Relaxed surfaces of AcTaO4 (P21/c)

Miller indices refer to the conventional cell with roughly a = 7.9 Å, b = 5.7 Å, c = 7.9 Å, beta = 102.0°. A slab's termination, or an adsorbate's site, needn't be the most stable one. Unless it was free, the lattice is the bulk crystal's, which may come from another functional.

A (100) slab (8 Ac, 32 O and 8 Ta atoms), relaxed in r2SCAN:
48
Lattice="5.7131 0 0 0 8.0626 0 0 0 28.9595" pbc="T T F"
O 2.905 1.886 8.001
O 5.665 5.918 8.001
O 0.091 2.039 8.282
O 2.766 6.071 8.282
Ac 1.466 3.999 8.857
Ac 1.39 8.03 8.857
Ta 4.233 1.955 9.312
Ta 4.337 5.986 9.312
O 4.069 3.978 9.457
O 4.501 8.009 9.457
O 2.472 1.726 10.493
O 0.384 5.757 10.493
O 5.33 2.147 11.065
O 3.24 6.179 11.065
O 1.701 3.92 11.963
O 1.156 7.952 11.963
Ta 1.345 1.987 12.077
Ta 1.511 6.018 12.077
Ac 4.213 3.908 13.185
Ac 4.357 7.939 13.185
O 2.777 1.794 13.351
O 0.08 5.825 13.351
O 0.114 1.982 13.616
O 2.742 6.014 13.616
O 2.971 3.801 15.343
O 5.599 7.832 15.343
O 5.633 3.989 15.608
O 2.936 8.02 15.608
Ac 1.356 1.875 15.775
Ac 1.5 5.906 15.775
Ta 4.202 3.796 16.882
Ta 4.368 7.827 16.882
O 4.557 1.863 16.997
O 4.012 5.894 16.997
O 2.473 3.636 17.894
O 0.383 7.667 17.894
O 3.241 0.026 18.467
O 5.329 4.057 18.467
O 1.213 1.805 19.503
O 1.644 5.836 19.503
Ta 1.376 3.829 19.648
Ta 1.481 7.86 19.648
Ac 4.323 1.784 20.102
Ac 4.247 5.815 20.102
O 2.947 3.744 20.677
O 5.622 7.775 20.677
O 0.048 3.897 20.958
O 2.809 7.928 20.958
